Relaxed structures from a DFT study of interstitial H near the interface of amorphous HfO2 on amorphous InGa3Zn2O8

They can include metastable forms and reference structures, such as a clean host or a free molecule. Learned potentials proposed many of the starting structures, and made any amorphous part.

A periodic cell (Ga30HHf40In10O160Zn20, net moment 1 μB), relaxed in r2SCAN:
261
Lattice="11 0 0 0 11 0 0 0 25.96" pbc="T T T"
O 6.274 8.405 0.027
Ga 0.869 4.841 0.193
O 0.635 1.335 0.392
Ga 1.814 9.373 0.533
O 4.229 0.006 0.623
O 4.443 5.834 0.621
Zn 4.683 1.904 0.879
O 0.476 8.115 0.858
O 3.452 8.491 0.866
O 10.3 5.841 0.964
In 9.767 2.415 1.125
H 6.769 3.064 1.159
O 7.753 9.922 1.331
O 1.85 5.486 1.678
Zn 7.38 0.798 1.756
O 7.14 5.779 1.803
Zn 7.073 7.945 1.795
In 9.835 9.768 1.815
O 6.312 2.653 1.911
Ga 4.503 9.779 2.033
O 1.105 10.378 1.955
Ga 1.43 1.296 2.142
O 3.188 2.036 2.168
Ga 0.573 6.784 2.272
O 9.006 7.742 2.331
O 0.599 3.029 2.396
In 3.551 6.72 2.384
Ga 8.94 5.645 2.511
O 9.356 0.848 2.55
O 8.895 3.732 2.555
Zn 2.659 3.838 2.693
O 5.244 8.091 2.837
O 5.801 0.129 2.885
Zn 6.073 4.468 2.87
O 1.821 7.848 3.106
O 4.255 4.875 3.4
O 3.421 10.164 3.488
O 10.642 5.826 3.56
Zn 4.081 1 3.71
Ga 1.594 9.632 3.725
Ga 0.187 4.093 3.877
O 10.377 9.578 3.947
O 1.225 0.778 4.079
Zn 8.266 2.822 4.15
O 8.255 6.05 4.305
Ga 6.785 10.686 4.362
In 9.079 7.961 4.506
In 10.161 0.637 4.589
O 1.899 4.223 4.575
Ga 5.447 7.92 4.695
O 7.115 8.923 4.66
O 6.629 3.707 4.76
O 3.478 6.854 4.892
O 10.143 3.041 5.033
O 8.071 0.923 5.061
O 3.751 2.115 5.176
Ga 3.458 5.014 5.182
Ga 7.263 5.247 5.568
O 1.643 9.285 5.58
O 5.947 6.483 5.694
O 5.729 0.249 5.772
In 1.991 1.378 5.993
Zn 5.206 2.93 6.072
Ga 2.755 7.974 6.124
O 4.574 8.667 6.334
O 9.746 7.981 6.476
O 10.956 0.402 6.601
Zn 0.083 9.348 6.746
Ga 10.536 3.505 6.815
O 4.201 4.523 6.816
Ga 7.229 0.746 6.897
Ga 4.702 10.369 7.023
O 1.214 2.856 7.238
O 8.006 5.174 7.249
O 10.616 5.279 7.206
O 3.057 0.085 7.372
Zn 5.691 7.256 7.401
O 6.438 2.326 7.452
Ga 9.188 6.638 7.608
O 9.336 2.459 7.743
O 2.064 7.46 7.737
O 8.51 10.702 7.765
Ga 10.001 0.743 8.228
O 7.453 7.632 8.228
Zn 0.967 5.907 8.323
O 6.051 10.585 8.265
In 7.776 3.585 8.66
Ga 4.264 4.669 8.749
O 0.461 9.829 8.684
Ga 7.559 9.407 8.838
O 4.59 6.657 8.868
Ga 2.254 10.37 8.888
Zn 1.784 2.687 9.002
Zn 5.466 1.618 9.113
O 3.814 2.874 9.13
O 10.251 6.918 9.235
Ga 2.914 7.417 9.448
O 3.585 9.219 9.49
O 6.068 4.614 9.55
O 2.415 5.482 9.605
O 1.969 0.808 9.957
Ga 10.78 8.713 10.035
O 9.925 1.008 10.095
O 7.18 2.044 10.052
In 6.368 6.645 10.153
O 8.991 9.329 10.158
O 6.434 8.908 10.397
O 8.884 4.182 10.479
O 1.44 7.901 10.611
O 4.841 0.676 10.661
O 1.156 3.163 10.745
Ga 9.576 5.899 10.696
Ga 4.864 9.874 10.758
Ga 8.297 0.931 11.014
Zn 0.523 0.467 11.154
In 3.354 2.005 11.184
O 8.156 6.887 11.184
Ga 1.876 4.819 11.408
Zn 7.228 3.492 11.526
O 3.578 4.037 11.675
O 0.014 5.356 11.684
Ga 7.955 8.826 11.681
O 5.121 6.719 11.836
O 0.133 9.628 11.867
In 10.279 3.147 11.992
O 7.653 10.69 12.209
O 4.535 9.367 12.446
O 8.339 2.109 12.495
Ga 4.758 5.099 12.504
Ga 1.182 8.067 12.503
O 0.013 1.319 12.835
O 2.145 6.354 12.828
O 2.861 0.965 12.919
O 6.251 4.147 12.961
Zn 5.726 8.035 13.222
O 1.33 3.758 13.317
O 10.619 7.436 13.398
O 7.619 8.262 13.378
Zn 10.397 10.425 13.469
Zn 3.468 10.245 13.673
O 9.74 4.203 13.794
Hf 0.268 5.542 13.857
Hf 7.425 0.826 14.082
Hf 1.603 1.985 14.085
O 2.131 8.649 14.076
O 4.315 5.277 14.349
Zn 8.953 7.492 14.539
O 5.745 2.044 14.692
Hf 3.188 6.944 14.717
O 8.937 10.7 14.725
Hf 5.736 4.036 15.028
O 4.929 7.963 14.981
O 0.532 10.791 15.059
O 8.488 2.159 15.329
O 6.129 10.636 15.275
O 1.668 5.688 15.363
O 3.068 2.493 15.487
O 7.324 5.089 15.57
O 10.073 5.983 15.592
O 3.305 10.617 15.554
O 0.445 2.194 15.749
Hf 9.127 4.121 15.784
Hf 9.959 0.872 16.1
Hf 4.615 1.024 16.112
O 7.956 7.922 16.151
Hf 1.568 9.479 16.164
Hf 6.17 8.89 16.437
O 2.703 7.692 16.607
O 10.991 8.133 16.703
O 5.411 3.953 17.014
O 10.953 4.137 17.031
Hf 1.838 3.017 17.141
Hf 0.679 6.229 17.069
O 5.475 7.202 17.547
O 10.114 10.41 17.504
O 5.951 1.223 17.616
O 8.436 4.294 17.699
Hf 9.134 8.52 17.742
Hf 6.843 5.647 17.794
O 3.494 1.897 17.884
O 9.52 1.855 17.88
O 4.946 9.725 17.946
O 7.492 9.723 17.913
O 2.142 10.127 17.902
O 2.179 4.852 18.005
Hf 3.683 8.1 18.436
O 1.042 1.821 18.559
O 8.23 6.869 18.672
Hf 5.276 2.864 18.798
Hf 10.049 3.671 18.881
O 10.739 5.788 18.884
O 1.648 7.538 18.98
Hf 6.397 10.957 19.227
Hf 10.054 0.444 19.259
Hf 2.656 0.536 19.32
O 6.061 4.794 19.406
O 10.125 8.461 19.545
O 3.833 6.486 19.679
O 6.914 2.117 19.792
Hf 1.771 5.646 19.909
O 4.616 0.957 19.988
O 3.238 9.442 20.091
O 8.351 10.826 20.134
O 8.842 4.549 20.248
O 0.759 10.811 20.176
O 0.706 3.934 20.316
O 4.176 3.466 20.421
Hf 9.45 6.519 20.435
O 9.832 2.114 20.47
Hf 0.962 8.794 20.504
O 6.134 9.765 20.95
O 2.337 1.647 21.134
Hf 4.733 5.342 21.18
O 0.393 6.807 21.249
Hf 7.626 3.266 21.279
O 8.045 7.699 21.315
Hf 0.532 2.34 21.541
O 2.641 5.594 21.727
Hf 4.352 9.059 21.849
Hf 8.095 9.641 21.818
O 10.252 9.488 21.937
Hf 4.192 2.042 21.989
O 6.639 4.907 21.966
O 5.295 7.196 22.02
O 2.259 8.447 22.143
O 6.219 2.145 22.485
O 9.136 5.723 22.475
O 4.202 10.989 22.492
O 4.237 3.998 22.897
Hf 7.245 6.666 22.949
O 8.681 2.842 22.969
O 0.44 3.507 23.145
Hf 1.602 6.762 23.057
O 0.399 0.956 23.228
O 7.242 8.684 23.524
O 8.645 10.794 23.498
Hf 10.657 10.158 23.742
Hf 9.6 4.416 23.935
O 3.135 1.727 24.003
O 0.302 8.196 23.965
O 4.26 8.955 23.974
O 3.103 6.383 24.331
Hf 7.11 2.166 24.369
O 5.813 5.971 24.448
O 0.308 5.796 24.533
Hf 3.892 10.873 24.52
O 6.061 0.302 24.681
Hf 1.243 2.191 24.658
Hf 4.133 4.515 24.794
O 8.483 6.477 24.773
O 1.878 10.295 24.917
O 7.973 3.899 25.124
Hf 7.493 9.954 25.163
O 5.409 2.992 25.346
Hf 4.632 7.473 25.308
Hf 10.175 7.353 25.401
O 10.654 3.499 25.545
O 2.326 3.824 25.468
O 9.591 9.41 25.483
O 8.2 1.282 25.922
Zn 7.101 5.458 25.884

A periodic cell (Ga30HHf40In10O160Zn20, net moment 1 μB), relaxed in r2SCAN:
261
Lattice="11 0 0 0 11 0 0 0 25.96" pbc="T T T"
Ga 0.89 4.854 0.151
O 0.739 1.349 0.38
Ga 1.81 9.394 0.533
O 4.298 0.026 0.654
O 4.519 5.768 0.73
O 0.479 8.127 0.842
O 10.283 5.859 0.915
O 3.437 8.48 0.892
Zn 4.822 1.913 0.997
In 9.868 2.322 1.038
O 7.744 9.935 1.29
O 1.842 5.511 1.648
Zn 7.34 0.815 1.687
O 7.197 5.872 1.675
H 7.882 3.663 1.802
Zn 7.069 7.999 1.773
In 9.828 9.777 1.817
O 1.082 10.393 1.945
O 6.308 2.697 2.098
Zn 5.679 4.65 2.069
Ga 4.513 9.799 2.072
Ga 1.467 1.308 2.163
O 3.204 2.071 2.196
Ga 0.518 6.771 2.243
O 8.706 3.717 2.334
O 0.548 3.015 2.408
O 9.024 7.763 2.362
O 9.35 0.853 2.465
Ga 8.913 5.723 2.513
In 3.469 6.807 2.454
Zn 2.683 3.884 2.686
O 5.242 8.105 2.839
O 5.801 0.102 2.959
O 1.702 7.85 3.151
O 4.262 4.958 3.376
O 10.597 5.732 3.498
O 3.37 10.168 3.477
Zn 4.059 1.01 3.736
Zn 7.463 2.658 3.745
Ga 1.522 9.664 3.735
Ga 0.258 4.07 3.938
O 10.326 9.641 3.965
O 1.205 0.772 4.072
O 8.203 6.046 4.281
In 10.112 0.791 4.507
In 9.044 7.983 4.523
Ga 6.741 10.65 4.465
O 1.97 4.299 4.554
Ga 5.427 7.89 4.712
O 7.092 8.888 4.684
O 8.018 1.003 4.915
O 3.485 6.945 4.869
O 10.195 3.006 4.998
O 6.555 3.585 5.093
Ga 3.532 5.097 5.179
O 3.694 1.974 5.29
Ga 7.226 5.192 5.538
O 1.636 9.336 5.594
O 5.896 6.434 5.701
O 5.886 0.24 5.98
In 1.921 1.226 6.05
Zn 5.046 2.914 6.218
Ga 2.776 8.05 6.153
O 4.594 8.697 6.361
O 10.827 0.335 6.549
O 9.752 7.912 6.465
Zn 0.035 9.323 6.702
Ga 7.464 1.105 6.787
Ga 10.428 3.41 6.792
O 4.084 4.556 6.862
Ga 4.765 10.382 7.135
O 1.054 2.681 7.291
O 7.944 5.19 7.261
O 10.547 5.165 7.267
O 3.053 0.01 7.415
Zn 5.679 7.219 7.415
O 6.318 2.327 7.579
O 9.089 2.312 7.56
Ga 9.132 6.615 7.622
O 2.045 7.447 7.724
O 8.338 10.746 7.772
Ga 9.946 0.631 8.217
O 7.422 7.644 8.234
Zn 0.943 5.882 8.273
O 5.808 10.417 8.63
In 7.699 3.615 8.675
O 0.402 9.837 8.666
Ga 4.21 4.674 8.804
O 4.565 6.66 8.893
Ga 7.467 9.418 8.861
Ga 2.213 10.339 8.92
Zn 1.762 2.671 9.008
O 3.77 2.869 9.14
Zn 5.47 1.54 9.186
O 10.222 6.905 9.21
Ga 2.87 7.398 9.46
O 6.021 4.62 9.614
O 2.382 5.473 9.601
O 3.484 9.184 9.589
O 1.951 0.79 9.973
O 9.919 1.024 10.05
Ga 10.733 8.696 10.015
O 7.189 2.049 10.079
O 8.962 9.339 10.136
In 6.344 6.648 10.197
O 8.882 4.166 10.444
O 6.445 8.835 10.493
O 1.355 7.854 10.606
Ga 9.573 5.88 10.676
Ga 4.89 9.899 10.684
O 4.853 0.721 10.797
O 1.143 3.154 10.758
Ga 8.311 0.931 11.014
Zn 0.497 0.46 11.152
In 3.316 2.01 11.199
O 8.169 6.866 11.198
Ga 1.858 4.816 11.412
Zn 7.213 3.478 11.529
O 3.56 4.041 11.678
O 10.993 5.339 11.691
Ga 7.973 8.806 11.697
O 5.088 6.705 11.872
O 0.101 9.622 11.863
In 10.268 3.152 12.001
O 7.707 10.682 12.218
O 4.54 9.389 12.4
O 8.339 2.111 12.502
Ga 4.747 5.079 12.52
Ga 1.153 8.062 12.496
O 10.98 1.312 12.83
O 2.128 6.344 12.822
O 2.814 0.953 12.924
O 6.258 4.15 12.971
Zn 5.708 8.072 13.193
O 1.313 3.745 13.327
O 10.608 7.426 13.411
O 7.61 8.253 13.395
Zn 10.372 10.417 13.465
Zn 3.468 10.242 13.63
O 9.73 4.201 13.808
Hf 0.265 5.535 13.864
Hf 7.424 0.821 14.075
Hf 1.569 1.965 14.09
O 2.123 8.638 14.063
O 4.312 5.251 14.371
Zn 8.94 7.46 14.535
O 5.737 2.038 14.693
Hf 3.194 6.935 14.7
O 8.926 10.686 14.734
Hf 5.76 4.031 15.028
O 4.934 7.952 14.972
O 0.535 10.801 15.05
O 8.477 2.149 15.332
O 6.13 10.628 15.261
O 1.677 5.681 15.36
O 3.044 2.454 15.493
O 3.311 10.592 15.529
O 7.35 5.077 15.585
O 10.089 5.965 15.612
O 0.413 2.205 15.756
Hf 9.152 4.096 15.799
Hf 9.952 0.86 16.095
Hf 4.616 1 16.1
Hf 1.581 9.474 16.139
O 7.962 7.878 16.162
Hf 6.184 8.876 16.409
O 2.712 7.681 16.596
O 0.006 8.125 16.697
O 5.426 3.964 17.017
Hf 1.845 3.002 17.141
O 10.977 4.133 17.05
Hf 0.703 6.224 17.067
O 5.493 7.205 17.549
O 10.134 10.397 17.494
O 5.971 1.227 17.595
O 8.458 4.289 17.717
Hf 9.152 8.507 17.731
Hf 6.871 5.65 17.781
O 9.535 1.85 17.873
O 3.514 1.886 17.883
O 4.958 9.735 17.907
O 7.511 9.716 17.882
O 2.163 10.1 17.891
O 2.205 4.837 18.004
Hf 3.703 8.099 18.417
O 1.061 1.792 18.56
O 8.258 6.861 18.681
Hf 5.3 2.861 18.778
Hf 10.071 3.663 18.888
O 10.772 5.78 18.899
O 1.674 7.528 18.978
Hf 10.093 0.436 19.239
Hf 6.426 10.952 19.19
Hf 2.697 0.508 19.303
O 6.095 4.791 19.403
O 10.155 8.45 19.534
O 3.856 6.473 19.659
O 6.938 2.116 19.781
Hf 1.804 5.634 19.904
O 4.654 0.944 19.979
O 3.28 9.437 20.081
O 8.378 10.823 20.101
O 0.793 10.806 20.179
O 0.752 3.913 20.311
O 8.883 4.544 20.27
O 4.205 3.454 20.409
Hf 9.485 6.517 20.435
O 9.87 2.099 20.451
Hf 0.988 8.785 20.495
O 6.156 9.75 20.896
O 2.393 1.607 21.123
Hf 4.769 5.334 21.147
Hf 7.64 3.262 21.267
O 0.427 6.801 21.261
O 8.075 7.696 21.31
Hf 0.586 2.294 21.499
O 2.684 5.595 21.729
Hf 4.394 9.056 21.846
Hf 8.111 9.644 21.779
O 10.282 9.472 21.913
Hf 4.245 2.014 21.967
O 6.665 4.912 21.965
O 5.311 7.188 21.996
O 2.308 8.446 22.128
O 6.258 2.148 22.496
O 9.155 5.734 22.497
O 4.272 10.972 22.51
O 8.733 2.799 22.922
O 4.272 3.976 22.877
Hf 7.244 6.694 22.929
Hf 1.656 6.771 23.05
O 0.52 3.476 23.102
O 0.446 0.945 23.215
O 7.157 8.741 23.443
O 8.679 10.769 23.459
Hf 10.679 10.16 23.709
Hf 9.7 4.353 23.831
O 3.214 1.726 23.994
O 0.372 8.22 23.955
O 4.276 8.932 24.001
Hf 7.132 2.217 24.39
O 5.796 5.978 24.448
O 3.115 6.359 24.391
O 0.323 5.795 24.487
Hf 3.959 10.871 24.544
Hf 1.329 2.176 24.632
O 6.108 0.326 24.695
O 8.445 6.718 24.738
Hf 4.171 4.488 24.753
O 1.945 10.325 24.931
O 8.05 3.979 25.014
Hf 7.516 9.937 25.108
Hf 4.625 7.468 25.346
O 5.456 3.018 25.39
O 2.358 3.833 25.444
Hf 10.21 7.373 25.358
O 10.706 3.49 25.505
O 9.621 9.438 25.461
Zn 7.226 5.541 25.764
O 8.254 1.313 25.876
O 6.272 8.412 25.95

A periodic cell (Ga30HHf40In10O160Zn20, charge +1), relaxed in HSE06:
261
Lattice="11 0 0 0 11 0 0 0 25.96" pbc="T T T"
O 8.179 1.326 0.001
O 6.233 8.404 0.042
Ga 0.862 4.836 0.166
O 0.63 1.335 0.423
O 4.423 5.837 0.628
Ga 1.788 9.374 0.551
O 4.269 10.997 0.654
Zn 4.676 1.904 0.888
O 0.405 8.159 0.904
O 3.425 8.49 0.872
O 10.296 5.851 0.96
In 9.768 2.394 1.119
H 6.765 3.025 1.197
O 7.75 9.898 1.325
O 1.828 5.474 1.665
Zn 7.368 0.758 1.766
O 7.125 5.752 1.806
Zn 7.044 7.918 1.788
In 9.812 9.721 1.815
O 6.295 2.64 1.949
Ga 4.503 9.758 2.041
O 1.112 10.376 1.993
Ga 1.422 1.288 2.159
O 3.179 2.031 2.197
In 3.532 6.717 2.347
Ga 0.551 6.761 2.263
O 0.599 3.005 2.443
O 8.96 7.707 2.36
O 9.378 0.814 2.53
O 8.895 3.721 2.522
Ga 8.924 5.632 2.509
Zn 2.627 3.841 2.7
O 5.217 8.077 2.85
Zn 6.032 4.464 2.861
O 5.814 0.114 2.965
O 1.815 7.81 3.095
O 4.223 4.899 3.413
O 3.426 10.137 3.5
O 10.628 5.802 3.552
Zn 4.059 0.986 3.699
Ga 1.616 9.591 3.711
Ga 0.186 4.086 3.902
O 10.312 9.543 3.944
O 1.215 0.756 4.113
Zn 8.248 2.855 4.104
O 8.251 6.001 4.326
In 10.161 0.601 4.534
In 9.024 7.929 4.506
Ga 6.762 10.672 4.454
O 1.895 4.234 4.605
Ga 5.402 7.913 4.708
O 7.085 8.903 4.668
O 6.602 3.688 4.785
O 3.479 6.902 4.925
O 8.093 0.961 4.994
O 10.12 3.026 5.023
Ga 3.431 5.071 5.183
O 3.741 1.965 5.261
Ga 7.221 5.234 5.576
O 1.615 9.267 5.563
O 5.925 6.483 5.702
O 5.895 0.238 5.965
In 1.96 1.268 6.025
Zn 5.128 2.925 6.112
Ga 2.767 8.019 6.162
O 4.577 8.704 6.347
O 9.728 7.888 6.457
O 10.843 0.296 6.566
Zn 0.05 9.267 6.718
Ga 7.457 1.024 6.828
Ga 10.439 3.397 6.825
O 4.143 4.53 6.809
Ga 4.756 10.385 7.109
O 1.064 2.656 7.281
O 10.539 5.14 7.313
O 7.955 5.151 7.26
O 3.038 -0.001 7.379
Zn 5.66 7.242 7.418
O 6.373 2.358 7.496
O 9.122 2.298 7.598
Ga 9.122 6.608 7.632
O 2.024 7.45 7.732
O 8.358 10.707 7.784
Ga 9.954 0.604 8.218
O 7.415 7.627 8.222
Zn 0.907 5.905 8.325
O 5.835 10.444 8.569
In 7.714 3.595 8.695
O 0.406 9.816 8.672
Ga 4.224 4.667 8.76
O 4.544 6.654 8.877
Ga 7.458 9.393 8.861
Ga 2.213 10.339 8.905
Zn 1.777 2.667 9.009
O 3.779 2.874 9.118
Zn 5.46 1.574 9.158
O 10.198 6.897 9.223
O 6.021 4.633 9.54
Ga 2.858 7.391 9.46
O 2.377 5.464 9.595
O 3.482 9.182 9.567
O 1.942 0.788 9.951
O 9.903 0.978 10.039
Ga 10.727 8.699 10.038
O 7.17 2.045 10.068
O 8.945 9.311 10.133
In 6.309 6.63 10.202
O 8.86 4.161 10.447
O 6.414 8.832 10.457
O 1.352 7.841 10.601
O 4.808 0.709 10.735
O 1.126 3.149 10.745
Ga 9.546 5.87 10.695
Ga 4.867 9.894 10.695
Ga 8.301 0.935 11.01
Zn 0.492 0.454 11.143
In 3.303 1.997 11.205
O 8.131 6.856 11.164
Ga 1.842 4.802 11.411
Zn 7.244 3.476 11.574
O 3.537 4.015 11.676
O 10.972 5.319 11.685
Ga 7.938 8.81 11.68
O 0.093 9.602 11.847
O 5.071 6.674 11.867
In 10.286 3.144 12.043
O 7.67 10.687 12.196
O 4.54 9.386 12.4
O 8.362 2.101 12.487
Ga 4.713 5.058 12.534
Ga 1.139 8.032 12.497
O 10.987 1.292 12.818
O 2.105 6.314 12.816
O 2.803 0.942 12.912
O 6.212 4.116 12.973
Zn 5.693 8.05 13.201
O 1.274 3.714 13.328
O 10.59 7.404 13.391
O 7.598 8.239 13.361
Zn 10.387 10.416 13.469
Zn 3.45 10.221 13.635
O 9.703 4.202 13.806
Hf 0.247 5.522 13.868
O 2.109 8.618 14.048
Hf 7.406 0.797 14.094
Hf 1.565 1.936 14.108
O 4.289 5.244 14.373
Zn 8.917 7.462 14.535
O 5.725 2.024 14.713
Hf 3.173 6.929 14.715
O 8.924 10.686 14.723
Hf 5.724 4.014 15.049
O 4.912 7.941 14.97
O 0.529 10.798 15.058
O 8.466 2.134 15.332
O 6.121 10.618 15.275
O 1.649 5.686 15.364
O 3.027 2.446 15.493
O 3.291 10.586 15.528
O 7.313 5.056 15.591
O 10.062 5.954 15.603
O 0.399 2.193 15.758
Hf 9.12 4.092 15.804
Hf 9.935 0.852 16.108
Hf 4.592 0.989 16.116
O 7.946 7.907 16.153
Hf 1.563 9.463 16.16
Hf 6.154 8.859 16.437
O 2.697 7.688 16.597
O 10.982 8.115 16.706
O 5.397 3.942 17.032
O 10.939 4.121 17.049
Hf 1.814 2.995 17.148
Hf 0.659 6.206 17.075
O 5.47 7.177 17.548
O 10.087 10.39 17.505
O 5.925 1.199 17.622
O 8.429 4.275 17.715
Hf 9.118 8.499 17.744
Hf 6.832 5.613 17.811
O 9.51 1.838 17.884
O 3.476 1.879 17.884
O 4.929 9.697 17.934
O 7.468 9.692 17.912
O 2.129 10.114 17.892
O 2.156 4.832 18.006
Hf 3.673 8.071 18.434
O 1.03 1.798 18.563
O 8.222 6.846 18.679
Hf 5.256 2.835 18.805
Hf 10.041 3.651 18.898
O 10.734 5.764 18.904
O 1.642 7.512 18.977
Hf 6.377 10.93 19.221
Hf 10.039 0.424 19.259
Hf 2.637 0.515 19.317
O 6.065 4.751 19.427
O 10.114 8.433 19.547
O 3.82 6.452 19.672
O 6.888 2.09 19.805
Hf 1.757 5.622 19.91
O 4.594 0.937 19.988
O 3.229 9.414 20.083
O 8.334 10.799 20.127
O 0.745 10.784 20.169
O 0.7 3.908 20.33
O 8.841 4.527 20.271
O 4.166 3.446 20.43
Hf 9.436 6.506 20.437
O 9.84 2.085 20.465
Hf 0.95 8.77 20.492
O 6.116 9.749 20.947
O 2.326 1.616 21.141
Hf 4.711 5.328 21.184
Hf 7.58 3.269 21.274
O 0.383 6.795 21.255
O 8.033 7.683 21.329
Hf 0.527 2.312 21.543
O 2.628 5.59 21.73
Hf 4.338 9.05 21.849
Hf 8.071 9.626 21.812
O 10.226 9.471 21.941
Hf 4.18 2.02 21.987
O 6.612 4.908 21.979
O 5.269 7.186 22.023
O 2.244 8.44 22.135
O 6.199 2.148 22.503
O 9.112 5.717 22.499
O 4.198 10.975 22.511
O 8.658 2.827 22.949
O 4.211 3.977 22.898
Hf 7.223 6.66 22.953
Hf 1.594 6.765 23.049
O 0.388 0.935 23.247
O 0.431 3.469 23.158
O 7.194 8.683 23.515
O 8.624 10.772 23.503
Hf 10.628 10.144 23.733
Hf 9.607 4.378 23.906
O 3.133 1.711 24.025
O 0.316 8.202 23.99
O 4.232 8.947 23.979
O 3.081 6.364 24.343
Hf 7.098 2.172 24.374
O 0.29 5.788 24.523
O 5.786 5.964 24.458
Hf 3.901 10.863 24.534
O 6.065 0.302 24.698
Hf 1.242 2.165 24.671
Hf 4.117 4.505 24.78
O 8.449 6.537 24.791
O 1.893 10.317 24.963
O 7.972 3.914 25.086
Hf 7.474 9.922 25.151
Hf 4.607 7.462 25.3
O 5.404 3.001 25.37
Hf 10.163 7.342 25.394
O 2.316 3.808 25.471
O 9.566 9.398 25.477
O 10.649 3.489 25.555
Zn 7.104 5.452 25.874
